Relaxed structures from a DFT study of Ru at the coincidence interface of Mo(110) with Ti-terminated TiN(111)

They can include metastable forms and reference structures, such as a clean host or a free molecule. Learned potentials proposed many of the starting structures, and made any amorphous part.

A periodic cell (Mo83N39RuTi52), relaxed in r2SCAN with the first 40 atoms held:
175
Lattice="7.2762 2.5725 0 -1.819 12.8626 0 1.4082 1.3979 23.1221" pbc="T T T"
N 3.259 3.461 18.85
N 6.189 3.461 18.849
N 0.016 13.747 18.849
N 1.681 6.017 18.855
N 4.643 6.024 18.851
N 7.595 6.029 18.851
N 3.031 8.578 18.867
N 5.992 8.583 18.862
N 7.358 11.148 18.868
N 1.496 11.155 18.86
N 4.421 11.15 18.865
N 2.935 13.741 18.851
N 5.852 13.734 18.855
Ti 1.846 2.611 20.042
Ti 4.768 2.605 20.049
Ti 3.209 5.189 20.025
Ti 6.176 5.189 20.032
Ti 1.546 7.737 20.031
Ti 4.521 7.745 20.024
Ti 7.502 7.755 20.022
Ti 2.92 10.304 20.05
Ti 5.861 10.306 20.041
Ti -0.001 10.304 20.053
Ti 1.472 12.885 20.053
Ti 4.369 12.88 20.054
Ti 5.852 15.462 20.052
Mo 3.229 3.897 22.427
Mo 5.931 3.897 22.409
Mo 2.426 6.517 22.389
Mo 5.132 6.501 22.402
Mo 7.82 6.482 22.423
Mo 1.534 9.121 22.399
Mo 4.26 9.118 22.399
Mo 6.982 9.105 22.392
Mo 0.562 11.66 22.371
Mo 3.323 11.675 22.378
Mo 6.073 11.687 22.39
Mo -0.437 14.193 22.389
Mo 2.311 14.204 22.375
Mo 5.072 14.217 22.37
Mo 0.953 1.243 1.498
Mo 0.054 3.823 1.527
Mo 2.774 3.821 1.521
Mo 5.5 3.819 1.509
Mo 1.892 6.395 1.512
Mo 4.613 6.395 1.523
Mo 0.979 8.974 1.475
Mo 3.712 8.971 1.485
Mo 6.444 8.969 1.496
Mo 0.049 11.542 1.471
Mo 2.784 11.546 1.468
Mo 5.519 11.547 1.47
Mo 1.863 14.107 1.487
Mo 4.593 14.111 1.476
Mo 1.875 2.535 3.728
Mo 4.599 2.536 3.723
Mo 0.964 5.11 3.73
Mo 3.695 5.109 3.733
Mo 6.424 5.107 3.731
Mo 0.058 7.683 3.714
Mo 2.785 7.684 3.717
Mo 5.511 7.684 3.726
Mo -0.85 10.255 3.7
Mo 1.88 10.254 3.705
Mo 4.608 10.256 3.708
Mo 0.964 12.827 3.71
Mo 3.694 12.826 3.705
Mo 5.508 15.399 3.716
Mo 0.969 8.973 5.935
Mo 3.698 8.968 5.95
Mo 0.057 11.544 5.944
Mo 2.79 11.542 5.945
Mo 5.515 11.54 5.945
Mo 4.61 14.115 5.949
Mo 0.97 1.253 5.962
Mo 0.051 3.827 5.97
Mo 2.778 3.829 5.973
Mo 5.513 3.825 5.968
Mo 1.87 6.399 5.963
Mo 4.597 6.395 5.958
Mo 6.423 8.968 5.958
Mo 1.881 14.115 5.955
Mo 1.879 10.254 8.146
Mo 1.88 2.537 8.2
Mo 4.615 2.542 8.194
Mo 0.941 5.114 8.199
Mo 3.684 5.107 8.203
Mo 6.422 5.112 8.202
Mo 0.04 7.683 8.165
Mo 2.768 7.686 8.179
Mo 5.496 7.675 8.181
Mo 4.61 10.246 8.161
Mo -0.838 10.257 8.157
Mo 0.981 12.838 8.174
Mo 3.709 12.835 8.165
Mo 5.526 15.408 8.185
Mo 1.021 1.272 10.411
Mo 2.767 3.829 10.41
Mo 5.533 3.835 10.414
Mo 1.81 6.363 10.392
Mo 4.556 6.385 10.395
Mo 7.287 6.364 10.399
Mo 0.909 8.946 10.395
Ru 6.353 8.936 10.4
Mo 3.619 8.95 10.398
Mo 0.128 11.583 10.363
Mo 2.816 11.563 10.36
Mo 5.496 11.582 10.367
Mo 1.955 14.146 10.4
Mo 4.687 14.151 10.387
Ti 1.809 2.6 12.726
Ti 4.706 2.595 12.728
Ti 0.345 5.18 12.713
Ti 3.276 5.181 12.728
Ti 6.189 5.176 12.724
Ti 6.014 10.287 12.719
Ti 1.424 12.872 12.733
Ti 4.362 12.863 12.746
Ti 5.787 15.449 12.731
Ti 1.724 7.749 12.76
Ti 4.673 7.751 12.754
Ti 0.04 10.29 12.752
Ti 3.022 10.296 12.762
N 3.258 1.736 13.929
N 1.777 4.33 13.911
N 4.698 4.322 13.922
N 7.617 4.315 13.926
N 0.231 6.903 13.896
N 3.186 6.903 13.914
N 6.127 6.906 13.908
N 1.575 9.461 13.927
N 4.544 9.472 13.913
N 0.01 12.018 13.93
N 2.947 12.022 13.931
N 5.895 12.02 13.924
N 4.359 14.592 13.931
Ti 3.223 3.463 15.126
Ti 6.151 3.458 15.125
Ti 1.704 6.043 15.126
Ti 4.644 6.044 15.13
Ti 7.572 6.042 15.124
Ti 0.137 8.603 15.131
Ti 3.094 8.611 15.139
Ti 6.039 8.618 15.127
Ti 1.516 11.168 15.131
Ti 4.468 11.169 15.131
Ti -0.018 13.742 15.124
Ti 2.913 13.739 15.124
Ti 5.848 13.741 15.127
N 1.792 2.599 16.383
N 4.72 2.597 16.386
N 3.2 5.17 16.38
N 6.138 5.17 16.382
N 1.631 7.74 16.39
N 4.584 7.742 16.385
N 7.531 7.742 16.379
N 0.067 10.31 16.396
N 3.01 10.312 16.398
N 5.957 10.311 16.392
N 1.478 12.884 16.394
N 4.408 12.882 16.395
N 5.828 15.457 16.391
Ti 1.748 4.312 17.646
Ti 3.122 6.873 17.642
Ti 6.075 6.879 17.642
Ti 1.563 9.437 17.648
Ti 4.503 9.437 17.645
Ti 7.449 9.44 17.642
Ti 5.905 12.011 17.649
Ti 4.694 4.314 17.651
Ti 7.633 4.314 17.653
Ti 0.048 12.02 17.652
Ti 2.975 12.016 17.651
Ti 1.47 14.603 17.655
Ti 4.398 14.597 17.653

A periodic cell (Mo83N39RuTi52), relaxed in r2SCAN with the first 40 atoms held:
175
Lattice="7.2762 2.5725 0 -1.819 12.8626 0 1.4082 1.3979 23.1221" pbc="T T T"
N 3.259 3.461 18.85
N 6.189 3.461 18.849
N 0.016 13.747 18.849
N 1.681 6.017 18.855
N 4.643 6.024 18.851
N 7.595 6.029 18.851
N 3.031 8.578 18.867
N 5.992 8.583 18.862
N 7.358 11.148 18.868
N 1.496 11.155 18.86
N 4.421 11.15 18.865
N 2.935 13.741 18.851
N 5.852 13.734 18.855
Ti 1.846 2.611 20.042
Ti 4.768 2.605 20.049
Ti 3.209 5.189 20.025
Ti 6.176 5.189 20.032
Ti 1.546 7.737 20.031
Ti 4.521 7.745 20.024
Ti 7.502 7.755 20.022
Ti 2.92 10.304 20.05
Ti 5.861 10.306 20.041
Ti -0.001 10.304 20.053
Ti 1.472 12.885 20.053
Ti 4.369 12.88 20.054
Ti 5.852 15.462 20.052
Mo 3.229 3.897 22.427
Mo 5.931 3.897 22.409
Mo 2.426 6.517 22.389
Mo 5.132 6.501 22.402
Mo 7.82 6.482 22.423
Mo 1.534 9.121 22.399
Mo 4.26 9.118 22.399
Mo 6.982 9.105 22.392
Mo 0.562 11.66 22.371
Mo 3.323 11.675 22.378
Mo 6.073 11.687 22.39
Mo -0.437 14.193 22.389
Mo 2.311 14.204 22.375
Mo 5.072 14.217 22.37
Mo 0.954 1.243 1.497
Mo 0.057 3.823 1.528
Mo 2.776 3.82 1.52
Mo 5.501 3.818 1.509
Mo 1.894 6.396 1.511
Mo 4.614 6.395 1.524
Mo 0.98 8.974 1.475
Mo 3.714 8.972 1.485
Mo 6.445 8.969 1.496
Mo 0.052 11.542 1.47
Mo 2.785 11.547 1.468
Mo 5.52 11.547 1.472
Mo 1.865 14.106 1.488
Mo 4.595 14.11 1.477
Mo 1.879 2.535 3.728
Mo 4.605 2.536 3.723
Mo 0.967 5.11 3.727
Mo 3.699 5.11 3.732
Mo 6.428 5.107 3.733
Mo 0.061 7.685 3.714
Mo 2.786 7.684 3.719
Mo 5.513 7.685 3.725
Mo -0.847 10.255 3.702
Mo 1.882 10.255 3.705
Mo 4.611 10.256 3.705
Mo 0.966 12.828 3.708
Mo 3.698 12.827 3.706
Mo 5.512 15.398 3.717
Mo 0.969 8.971 5.948
Mo 6.424 8.966 5.944
Mo 2.792 11.548 5.934
Mo 5.52 11.542 5.946
Mo 0.975 1.251 5.962
Mo 0.057 3.824 5.964
Mo 2.787 3.826 5.966
Mo 5.518 3.825 5.965
Mo 1.875 6.399 5.961
Mo 4.601 6.399 5.965
Mo 3.696 8.972 5.951
Mo 0.066 11.541 5.951
Mo 1.886 14.115 5.957
Mo 4.619 14.114 5.955
Mo 1.887 2.536 8.199
Mo 4.62 2.54 8.194
Mo 0.954 5.111 8.193
Mo 3.693 5.106 8.195
Mo 6.428 5.105 8.197
Mo 0.054 7.688 8.164
Mo 2.763 7.691 8.176
Mo 5.5 7.685 8.182
Mo -0.825 10.255 8.166
Mo 1.886 10.257 8.154
Mo 4.607 10.258 8.153
Mo 0.988 12.833 8.182
Mo 3.717 12.834 8.167
Mo 5.532 15.407 8.186
Mo 1.022 1.269 10.413
Mo 2.774 3.814 10.411
Mo 5.537 3.829 10.413
Mo 1.813 6.337 10.377
Mo 4.545 6.374 10.39
Mo 7.288 6.374 10.401
Ru 0.934 8.97 10.409
Mo 3.652 8.954 10.397
Mo 6.375 8.953 10.388
Mo 0.141 11.599 10.359
Mo 2.823 11.563 10.362
Mo 5.506 11.553 10.377
Mo 1.964 14.144 10.403
Mo 4.703 14.141 10.386
Ti 1.81 2.598 12.73
Ti 4.706 2.592 12.728
Ti 0.346 5.179 12.734
Ti 3.272 5.182 12.728
Ti 6.185 5.176 12.726
Ti 1.698 7.755 12.713
Ti 4.671 7.751 12.743
Ti 0.035 10.287 12.727
Ti 1.42 12.872 12.732
Ti 4.359 12.868 12.747
Ti 5.787 15.448 12.729
Ti 3.023 10.304 12.765
Ti 5.992 10.302 12.77
N 3.256 1.735 13.93
N 1.776 4.329 13.915
N 4.696 4.323 13.92
N 7.615 4.314 13.926
N 0.23 6.905 13.904
N 3.175 6.91 13.903
N 6.121 6.905 13.914
N 1.572 9.461 13.909
N 4.536 9.467 13.924
N 0.009 12.015 13.928
N 2.944 12.023 13.933
N 5.894 12.03 13.93
N 4.358 14.593 13.932
Ti 3.223 3.464 15.127
Ti 6.148 3.458 15.125
Ti 1.7 6.046 15.128
Ti 4.64 6.043 15.128
Ti 7.572 6.041 15.127
Ti 0.14 8.605 15.13
Ti 3.088 8.61 15.13
Ti 6.036 8.616 15.135
Ti 1.511 11.168 15.126
Ti 4.465 11.173 15.138
Ti -0.02 13.743 15.125
Ti 2.909 13.739 15.125
Ti 5.849 13.738 15.125
N 1.792 2.597 16.384
N 4.72 2.597 16.387
N 3.197 5.171 16.379
N 6.135 5.171 16.381
N 1.629 7.742 16.387
N 4.581 7.741 16.385
N 7.531 7.742 16.382
N 0.066 10.31 16.395
N 3.007 10.311 16.396
N 5.957 10.313 16.394
N 1.476 12.883 16.393
N 4.407 12.884 16.397
N 5.826 15.457 16.39
Ti 1.748 4.311 17.646
Ti 3.121 6.875 17.639
Ti 6.074 6.879 17.642
Ti 1.562 9.437 17.647
Ti 4.502 9.436 17.646
Ti 7.448 9.441 17.642
Ti 5.904 12.012 17.65
Ti 4.692 4.314 17.651
Ti 7.632 4.314 17.653
Ti 0.048 12.02 17.652
Ti 2.973 12.015 17.651
Ti 1.47 14.602 17.655
Ti 4.398 14.598 17.654

A periodic cell (Mo83N39RuTi52), relaxed in r2SCAN with the first 40 atoms held:
175
Lattice="7.2762 2.5725 0 -1.819 12.8626 0 1.4082 1.3979 23.1221" pbc="T T T"
N 3.259 3.461 18.85
N 6.189 3.461 18.849
N 0.016 13.747 18.849
N 1.681 6.017 18.855
N 4.643 6.024 18.851
N 7.595 6.029 18.851
N 3.031 8.578 18.867
N 5.992 8.583 18.862
N 7.358 11.148 18.868
N 1.496 11.155 18.86
N 4.421 11.15 18.865
N 2.935 13.741 18.851
N 5.852 13.734 18.855
Ti 1.846 2.611 20.042
Ti 4.768 2.605 20.049
Ti 3.209 5.189 20.025
Ti 6.176 5.189 20.032
Ti 1.546 7.737 20.031
Ti 4.521 7.745 20.024
Ti 7.502 7.755 20.022
Ti 2.92 10.304 20.05
Ti 5.861 10.306 20.041
Ti -0.001 10.304 20.053
Ti 1.472 12.885 20.053
Ti 4.369 12.88 20.054
Ti 5.852 15.462 20.052
Mo 3.229 3.897 22.427
Mo 5.931 3.897 22.409
Mo 2.426 6.517 22.389
Mo 5.132 6.501 22.402
Mo 7.82 6.482 22.423
Mo 1.534 9.121 22.399
Mo 4.26 9.118 22.399
Mo 6.982 9.105 22.392
Mo 0.562 11.66 22.371
Mo 3.323 11.675 22.378
Mo 6.073 11.687 22.39
Mo -0.437 14.193 22.389
Mo 2.311 14.204 22.375
Mo 5.072 14.217 22.37
Mo 0.954 1.243 1.498
Mo 0.055 3.822 1.527
Mo 2.775 3.821 1.521
Mo 5.5 3.817 1.508
Mo 1.894 6.395 1.511
Mo 4.613 6.396 1.524
Mo 0.979 8.973 1.477
Mo 3.714 8.972 1.484
Mo 6.444 8.969 1.497
Mo 0.051 11.542 1.47
Mo 2.785 11.545 1.468
Mo 5.52 11.548 1.47
Mo 1.864 14.107 1.486
Mo 4.594 14.11 1.478
Mo 1.877 2.535 3.729
Mo 4.603 2.535 3.722
Mo 0.966 5.111 3.73
Mo 3.697 5.108 3.731
Mo 6.427 5.108 3.732
Mo 0.061 7.684 3.711
Mo 2.785 7.684 3.72
Mo 5.513 7.684 3.725
Mo -0.848 10.254 3.703
Mo 1.882 10.255 3.704
Mo 4.609 10.255 3.709
Mo 0.964 12.826 3.711
Mo 3.697 12.828 3.702
Mo 5.511 15.399 3.717
Mo 0.971 8.968 5.947
Mo 0.067 11.542 5.949
Mo 2.79 11.541 5.946
Mo 5.518 11.548 5.933
Mo 4.611 14.116 5.95
Mo 0.972 1.252 5.961
Mo 0.051 3.828 5.969
Mo 2.785 3.825 5.967
Mo 5.517 3.826 5.966
Mo 1.873 6.394 5.951
Mo 4.601 6.399 5.966
Mo 3.697 8.968 5.952
Mo 6.423 8.972 5.957
Mo 1.885 14.114 5.956
Mo 1.886 2.537 8.198
Mo 4.618 2.541 8.195
Mo 0.954 5.11 8.194
Mo 3.688 5.11 8.199
Mo 6.426 5.106 8.199
Mo 0.048 7.686 8.163
Mo 2.773 7.683 8.175
Mo 5.49 7.689 8.188
Mo -0.837 10.258 8.155
Mo 1.894 10.251 8.159
Mo 4.601 10.254 8.155
Mo 0.983 12.837 8.176
Mo 3.716 12.832 8.17
Mo 5.53 15.408 8.185
Mo 1.023 1.271 10.411
Mo 2.769 3.818 10.411
Mo 5.537 3.83 10.414
Mo 4.543 6.346 10.385
Mo 1.824 6.378 10.388
Mo 7.288 6.386 10.401
Mo 6.366 8.94 10.391
Mo 0.912 8.963 10.395
Ru 3.637 8.954 10.41
Mo 5.502 11.543 10.377
Mo 0.135 11.571 10.366
Mo 2.826 11.597 10.35
Mo 1.956 14.143 10.404
Mo 4.699 14.153 10.385
Ti 1.809 2.599 12.727
Ti 4.706 2.593 12.73
Ti 0.345 5.181 12.732
Ti 3.276 5.179 12.727
Ti 6.184 5.177 12.726
Ti 4.667 7.753 12.713
Ti 3.021 10.283 12.726
Ti 1.424 12.87 12.734
Ti 4.355 12.866 12.742
Ti 5.787 15.45 12.729
Ti 1.699 7.743 12.766
Ti 0.043 10.292 12.756
Ti 6.015 10.314 12.766
N 3.257 1.735 13.93
N 1.775 4.329 13.917
N 4.698 4.322 13.921
N 7.615 4.316 13.925
N 0.227 6.9 13.917
N 3.185 6.907 13.904
N 6.119 6.909 13.905
N 1.578 9.465 13.924
N 4.54 9.469 13.902
N 0.01 12.019 13.932
N 2.946 12.016 13.926
N 5.891 12.028 13.931
N 4.359 14.592 13.931
Ti 3.224 3.463 15.127
Ti 6.149 3.458 15.126
Ti 1.704 6.045 15.132
Ti 4.638 6.044 15.126
Ti 7.571 6.04 15.127
Ti 0.142 8.605 15.141
Ti 3.091 8.612 15.13
Ti 6.036 8.614 15.127
Ti 1.517 11.167 15.128
Ti 4.46 11.171 15.13
Ti -0.02 13.743 15.124
Ti 2.911 13.74 15.125
Ti 5.847 13.738 15.127
N 1.791 2.598 16.383
N 4.72 2.596 16.387
N 3.199 5.17 16.381
N 6.136 5.172 16.38
N 1.632 7.741 16.39
N 4.581 7.742 16.382
N 7.531 7.742 16.381
N 0.067 10.311 16.399
N 3.009 10.311 16.395
N 5.955 10.312 16.394
N 1.477 12.883 16.393
N 4.407 12.882 16.395
N 5.827 15.458 16.391
Ti 1.748 4.311 17.647
Ti 3.122 6.874 17.64
Ti 6.074 6.88 17.641
Ti 1.563 9.437 17.648
Ti 4.503 9.437 17.645
Ti 7.447 9.44 17.643
Ti 5.904 12.012 17.65
Ti 4.694 4.313 17.65
Ti 7.632 4.315 17.654
Ti 0.048 12.02 17.652
Ti 2.975 12.015 17.65
Ti 1.47 14.602 17.654
Ti 4.398 14.598 17.654

A periodic cell (Mo83N39RuTi52), relaxed in r2SCAN with the first 40 atoms held:
175
Lattice="7.2762 2.5725 0 -1.819 12.8626 0 1.4082 1.3979 23.1221" pbc="T T T"
N 3.259 3.461 18.85
N 6.189 3.461 18.849
N 0.016 13.747 18.849
N 1.681 6.017 18.855
N 4.643 6.024 18.851
N 7.595 6.029 18.851
N 3.031 8.578 18.867
N 5.992 8.583 18.862
N 7.358 11.148 18.868
N 1.496 11.155 18.86
N 4.421 11.15 18.865
N 2.935 13.741 18.851
N 5.852 13.734 18.855
Ti 1.846 2.611 20.042
Ti 4.768 2.605 20.049
Ti 3.209 5.189 20.025
Ti 6.176 5.189 20.032
Ti 1.546 7.737 20.031
Ti 4.521 7.745 20.024
Ti 7.502 7.755 20.022
Ti 2.92 10.304 20.05
Ti 5.861 10.306 20.041
Ti -0.001 10.304 20.053
Ti 1.472 12.885 20.053
Ti 4.369 12.88 20.054
Ti 5.852 15.462 20.052
Mo 3.229 3.897 22.427
Mo 5.931 3.897 22.409
Mo 2.426 6.517 22.389
Mo 5.132 6.501 22.402
Mo 7.82 6.482 22.423
Mo 1.534 9.121 22.399
Mo 4.26 9.118 22.399
Mo 6.982 9.105 22.392
Mo 0.562 11.66 22.371
Mo 3.323 11.675 22.378
Mo 6.073 11.687 22.39
Mo -0.437 14.193 22.389
Mo 2.311 14.204 22.375
Mo 5.072 14.217 22.37
Mo 0.953 1.244 1.498
Mo 0.055 3.822 1.527
Mo 2.774 3.822 1.52
Mo 5.5 3.819 1.509
Mo 1.894 6.395 1.512
Mo 4.613 6.396 1.524
Mo 0.98 8.973 1.475
Mo 3.713 8.972 1.484
Mo 6.444 8.968 1.498
Mo 0.05 11.543 1.47
Mo 2.784 11.546 1.469
Mo 5.52 11.547 1.47
Mo 1.864 14.107 1.487
Mo 4.594 14.111 1.477
Mo 1.875 2.535 3.728
Mo 4.601 2.536 3.722
Mo 0.966 5.11 3.731
Mo 3.696 5.109 3.733
Mo 6.424 5.108 3.733
Mo 0.06 7.684 3.713
Mo 2.785 7.683 3.72
Mo 5.514 7.684 3.725
Mo -0.849 10.253 3.703
Mo 1.881 10.255 3.702
Mo 4.609 10.255 3.708
Mo 0.962 12.827 3.709
Mo 3.697 12.827 3.705
Mo 5.507 15.399 3.717
Mo 0.97 8.966 5.947
Mo 3.701 8.972 5.94
Mo 0.06 11.544 5.943
Mo 2.785 11.544 5.939
Mo 5.52 11.541 5.945
Mo 4.61 14.116 5.949
Mo 0.97 1.253 5.963
Mo 0.051 3.824 5.965
Mo 2.784 3.827 5.972
Mo 5.511 3.829 5.973
Mo 1.875 6.396 5.963
Mo 4.599 6.399 5.968
Mo 6.426 8.968 5.954
Mo 1.883 14.116 5.955
Mo 1.883 10.255 8.146
Mo 4.598 10.252 8.146
Mo 1.883 2.542 8.202
Mo 4.615 2.542 8.196
Mo 0.952 5.097 8.184
Mo 3.676 5.114 8.208
Mo 6.421 5.107 8.206
Mo 0.057 7.669 8.176
Mo 2.767 7.685 8.179
Mo 5.499 7.683 8.194
Mo -0.839 10.259 8.153
Mo 0.981 12.837 8.173
Mo 3.713 12.836 8.163
Mo 5.529 15.41 8.185
Mo 1.025 1.277 10.411
Mo 2.775 3.809 10.411
Mo 5.536 3.843 10.414
Ru 1.813 6.355 10.404
Mo 4.548 6.365 10.399
Mo 7.309 6.398 10.406
Mo 3.619 8.929 10.395
Mo 6.344 8.94 10.393
Mo 0.909 8.991 10.386
Mo 5.498 11.545 10.378
Mo 0.123 11.58 10.368
Mo 2.815 11.574 10.356
Mo 1.959 14.146 10.402
Mo 4.692 14.154 10.383
Ti 1.814 2.6 12.724
Ti 4.706 2.595 12.727
Ti 0.35 5.183 12.74
Ti 3.276 5.179 12.715
Ti 6.188 5.178 12.726
Ti 1.713 7.723 12.711
Ti 4.69 7.75 12.745
Ti 1.424 12.871 12.736
Ti 4.359 12.868 12.743
Ti 5.788 15.452 12.73
Ti 0.046 10.287 12.755
Ti 3.02 10.292 12.757
Ti 5.999 10.308 12.766
N 3.259 1.736 13.93
N 1.779 4.329 13.913
N 4.7 4.324 13.919
N 7.617 4.316 13.926
N 0.229 6.905 13.902
N 3.183 6.907 13.895
N 6.129 6.904 13.913
N 1.576 9.454 13.92
N 4.539 9.467 13.92
N 0.011 12.019 13.931
N 2.946 12.02 13.929
N 5.895 12.028 13.932
N 4.36 14.594 13.931
Ti 3.224 3.466 15.124
Ti 6.149 3.457 15.125
Ti 1.704 6.048 15.124
Ti 4.642 6.042 15.125
Ti 7.576 6.04 15.128
Ti 0.144 8.6 15.135
Ti 3.088 8.609 15.128
Ti 6.04 8.615 15.135
Ti 1.515 11.171 15.131
Ti 4.463 11.171 15.136
Ti -0.017 13.743 15.125
Ti 2.913 13.739 15.125
Ti 5.849 13.738 15.127
N 1.794 2.598 16.384
N 4.72 2.598 16.386
N 3.199 5.171 16.378
N 6.138 5.171 16.38
N 1.632 7.739 16.388
N 4.581 7.741 16.385
N 7.533 7.742 16.382
N 0.067 10.31 16.397
N 3.009 10.31 16.395
N 5.956 10.313 16.395
N 1.478 12.883 16.394
N 4.408 12.883 16.397
N 5.827 15.458 16.39
Ti 1.748 4.311 17.646
Ti 3.122 6.873 17.639
Ti 6.074 6.879 17.643
Ti 1.563 9.436 17.646
Ti 4.503 9.437 17.645
Ti 7.449 9.44 17.642
Ti 5.905 12.012 17.649
Ti 4.693 4.314 17.65
Ti 7.632 4.315 17.654
Ti 0.048 12.02 17.652
Ti 2.975 12.015 17.651
Ti 1.47 14.602 17.654
Ti 4.398 14.598 17.654

A periodic cell (Mo83N39RuTi52), relaxed in r2SCAN with the first 40 atoms held:
175
Lattice="7.2762 2.5725 0 -1.819 12.8626 0 1.4082 1.3979 23.1221" pbc="T T T"
N 3.259 3.461 18.85
N 6.189 3.461 18.849
N 0.016 13.747 18.849
N 1.681 6.017 18.855
N 4.643 6.024 18.851
N 7.595 6.029 18.851
N 3.031 8.578 18.867
N 5.992 8.583 18.862
N 7.358 11.148 18.868
N 1.496 11.155 18.86
N 4.421 11.15 18.865
N 2.935 13.741 18.851
N 5.852 13.734 18.855
Ti 1.846 2.611 20.042
Ti 4.768 2.605 20.049
Ti 3.209 5.189 20.025
Ti 6.176 5.189 20.032
Ti 1.546 7.737 20.031
Ti 4.521 7.745 20.024
Ti 7.502 7.755 20.022
Ti 2.92 10.304 20.05
Ti 5.861 10.306 20.041
Ti -0.001 10.304 20.053
Ti 1.472 12.885 20.053
Ti 4.369 12.88 20.054
Ti 5.852 15.462 20.052
Mo 3.229 3.897 22.427
Mo 5.931 3.897 22.409
Mo 2.426 6.517 22.389
Mo 5.132 6.501 22.402
Mo 7.82 6.482 22.423
Mo 1.534 9.121 22.399
Mo 4.26 9.118 22.399
Mo 6.982 9.105 22.392
Mo 0.562 11.66 22.371
Mo 3.323 11.675 22.378
Mo 6.073 11.687 22.39
Mo -0.437 14.193 22.389
Mo 2.311 14.204 22.375
Mo 5.072 14.217 22.37
Mo 0.955 1.243 1.499
Mo 0.057 3.822 1.527
Mo 2.777 3.821 1.521
Mo 5.501 3.818 1.508
Mo 1.895 6.395 1.512
Mo 4.616 6.396 1.525
Mo 0.981 8.975 1.476
Mo 3.715 8.972 1.483
Mo 6.445 8.97 1.496
Mo 0.052 11.543 1.47
Mo 2.786 11.546 1.47
Mo 5.521 11.548 1.47
Mo 1.865 14.106 1.487
Mo 4.596 14.11 1.476
Mo 1.882 2.535 3.729
Mo 4.606 2.535 3.723
Mo 0.969 5.112 3.729
Mo 3.7 5.109 3.733
Mo 6.431 5.107 3.732
Mo 0.061 7.685 3.713
Mo 2.787 7.685 3.719
Mo 5.515 7.684 3.722
Mo -0.846 10.255 3.703
Mo 1.883 10.256 3.701
Mo 4.612 10.257 3.709
Mo 0.968 12.827 3.712
Mo 3.699 12.828 3.704
Mo 5.514 15.4 3.715
Mo 0.968 8.974 5.945
Mo 3.696 8.967 5.938
Mo 0.068 11.548 5.94
Mo 2.795 11.543 5.947
Mo 5.517 11.546 5.946
Mo 0.976 1.253 5.964
Mo 0.058 3.826 5.964
Mo 2.789 3.825 5.966
Mo 5.521 3.824 5.966
Mo 1.875 6.4 5.96
Mo 4.607 6.397 5.96
Mo 6.426 8.973 5.956
Mo 1.893 14.113 5.962
Mo 4.618 14.114 5.956
Mo 1.889 2.535 8.198
Mo 4.623 2.541 8.195
Mo 0.959 5.108 8.19
Mo 3.693 5.104 8.194
Mo 6.429 5.106 8.199
Mo 0.041 7.695 8.165
Mo 2.773 7.688 8.168
Mo 5.499 7.686 8.183
Mo -0.831 10.265 8.157
Mo 1.89 10.259 8.156
Mo 4.611 10.26 8.154
Mo 0.992 12.836 8.18
Mo 3.728 12.831 8.176
Mo 5.536 15.403 8.192
Mo 1.027 1.268 10.413
Mo 2.773 3.813 10.41
Mo 5.536 3.828 10.415
Mo 1.815 6.371 10.384
Mo 4.544 6.362 10.389
Mo 7.295 6.373 10.402
Mo 6.367 8.914 10.38
Mo 0.943 8.97 10.396
Mo 3.655 8.966 10.393
Mo 0.132 11.568 10.37
Mo 2.831 11.57 10.365
Ru 5.52 11.564 10.381
Mo 1.967 14.132 10.403
Mo 4.705 14.164 10.381
Ti 1.81 2.597 12.728
Ti 4.706 2.591 12.727
Ti 0.345 5.184 12.734
Ti 3.275 5.178 12.727
Ti 6.186 5.175 12.729
Ti 4.675 7.752 12.744
Ti 5.998 10.322 12.711
Ti 1.424 12.872 12.737
Ti 4.35 12.864 12.721
Ti 5.784 15.448 12.727
Ti 1.706 7.745 12.756
Ti 0.044 10.297 12.762
Ti 3.005 10.292 12.77
N 3.256 1.735 13.93
N 1.775 4.329 13.915
N 4.698 4.321 13.922
N 7.615 4.314 13.927
N 0.22 6.907 13.905
N 3.182 6.906 13.912
N 6.122 6.907 13.911
N 1.571 9.461 13.933
N 4.544 9.474 13.909
N 0.009 12.019 13.933
N 2.946 12.023 13.931
N 5.891 12.026 13.913
N 4.359 14.59 13.927
Ti 3.223 3.463 15.127
Ti 6.149 3.457 15.125
Ti 1.704 6.045 15.13
Ti 4.64 6.045 15.129
Ti 7.571 6.042 15.128
Ti 0.136 8.603 15.133
Ti 3.088 8.611 15.138
Ti 6.035 8.618 15.129
Ti 1.516 11.169 15.135
Ti 4.465 11.172 15.126
Ti -0.021 13.741 15.125
Ti 2.912 13.738 15.123
Ti 5.844 13.739 15.123
N 1.792 2.598 16.384
N 4.72 2.596 16.386
N 3.197 5.17 16.381
N 6.136 5.17 16.381
N 1.63 7.741 16.39
N 4.582 7.742 16.385
N 7.53 7.743 16.381
N 0.065 10.31 16.396
N 3.01 10.312 16.397
N 5.954 10.314 16.391
N 1.477 12.884 16.395
N 4.407 12.882 16.394
N 5.826 15.457 16.39
Ti 1.747 4.311 17.647
Ti 3.122 6.874 17.64
Ti 6.075 6.879 17.642
Ti 1.562 9.437 17.648
Ti 4.503 9.438 17.645
Ti 7.448 9.441 17.641
Ti 5.904 12.012 17.649
Ti 4.693 4.313 17.65
Ti 7.632 4.314 17.654
Ti 0.047 12.02 17.652
Ti 2.975 12.016 17.651
Ti 1.47 14.602 17.655
Ti 4.398 14.598 17.653
